Relaxed crystal structures

Li3SrMnN3 (R-3), relaxed in r2SCAN:
{"group": "R-3", "cell": {"a": 5.822, "c": 18.979}, "sites": [["Mn", "6c", 0, 0, 0.0665], ["Sr", "6c", 0, 0, 0.3375], ["N", "18f", 0.2893, -0.0053, 0.0903], ["Li", "18f", 0.2735, -0.0342, 0.2024]]}

Li5SrO2N (P63/mmc), relaxed in r2SCAN:
{"group": "P6_3/mmc", "cell": {"a": 3.505, "c": 17.639}, "sites": [["Sr", "2a", 0, 0, 0], ["O", "4f", "1/3", "2/3", 0.0853], ["N", "2d", "2/3", "1/3", 0.25], ["Li", "2b", 0, 0, 0.25], ["Li", "4f", "2/3", "1/3", 0.1284], ["Li", "4f", "1/3", "2/3", 0.1907]]}

Li11Sr2O3N3 (P-6m2), relaxed in r2SCAN:
{"group": "P-6m2", "cell": {"a": 3.524, "c": 18.192}, "sites": [["O", "1e", "2/3", "1/3", 0], ["Sr", "2g", 0, 0, 0.086], ["O", "2h", "1/3", "2/3", 0.1685], ["Li", "2i", "2/3", "1/3", 0.2102], ["Li", "2h", "1/3", "2/3", 0.2708], ["N", "2i", "2/3", "1/3", 0.3271], ["Li", "2g", 0, 0, 0.3272], ["Li", "2h", "1/3", "2/3", 0.3879], ["Li", "2i", "2/3", "1/3", 0.4403], ["N", "1d", "1/3", "2/3", 0.5], ["Li", "1b", 0, 0, 0.5]]}

Li6SrON2 (P-6m2), relaxed in r2SCAN:
{"group": "P-6m2", "cell": {"a": 3.564, "c": 18.678}, "sites": [["N", "1e", "2/3", "1/3", 0], ["Li", "1c", "1/3", "2/3", 0], ["Sr", "2g", 0, 0, 0.0989], ["O", "2h", "1/3", "2/3", 0.1778], ["Li", "2i", "2/3", "1/3", 0.2188], ["Li", "2h", "1/3", "2/3", 0.277], ["N", "2i", "2/3", "1/3", 0.3319], ["Li", "2g", 0, 0, 0.3319], ["Li", "2h", "1/3", "2/3", 0.3916], ["Li", "2i", "2/3", "1/3", 0.4415], ["N", "1d", "1/3", "2/3", 0.5], ["Li", "1b", 0, 0, 0.5]]}

Li6SrON2 (R3m), relaxed in r2SCAN:
{"group": "R3m", "cell": {"a": 3.561, "c": 55.879}, "sites": [["O", "3a", 0, 0, 0.3333], ["Sr", "3a", 0, 0, 0.0263], ["O", "3a", 0, 0, 0.7203], ["Sr", "3a", 0, 0, 0.4137], ["N", "3a", 0, 0, 0.1141], ["Li", "3a", 0, 0, 0.7832], ["Li", "3a", 0, 0, 0.4652], ["Li", "3a", 0, 0, 0.1503], ["N", "3a", 0, 0, 0.5029], ["Li", "3a", 0, 0, 0.8362], ["Li", "3a", 0, 0, 0.189], ["Li", "3a", 0, 0, 0.5393], ["N", "3a", 0, 0, 0.2256], ["Li", "3a", 0, 0, 0.8921], ["Li", "3a", 0, 0, 0.5784], ["Li", "3a", 0, 0, 0.2617], ["N", "3a", 0, 0, 0.6151], ["Li", "3a", 0, 0, 0.9483], ["Li", "3a", 0, 0, 0.3], ["Li", "3a", 0, 0, 0.6527]]}

Li6SrON2 (P-3m1), relaxed in r2SCAN:
{"group": "P-3m1", "cell": {"a": 3.537, "c": 9.389}, "sites": [["Sr", "1a", 0, 0, 0], ["N", "2d", "1/3", "2/3", 0.2016], ["Li", "2d", "2/3", "1/3", 0.2176], ["Li", "2c", 0, 0, 0.2993], ["Li", "2d", "1/3", "2/3", 0.4285], ["O", "1b", 0, 0, 0.5]]}

Li6SrON2 (R-3m), relaxed in r2SCAN:
{"group": "R-3m", "cell": {"a": 3.55, "c": 56.207}, "sites": [["O", "3a", 0, 0, 0], ["O", "3b", 0, 0, 0.5], ["Sr", "6c", 0, 0, 0.6936], ["N", "6c", 0, 0, 0.3936], ["N", "6c", 0, 0, 0.7824], ["Li", "6c", 0, 0, 0.0628], ["Li", "6c", 0, 0, 0.7448], ["Li", "6c", 0, 0, 0.4295], ["Li", "6c", 0, 0, 0.1157], ["Li", "6c", 0, 0, 0.4672], ["Li", "6c", 0, 0, 0.821]]}
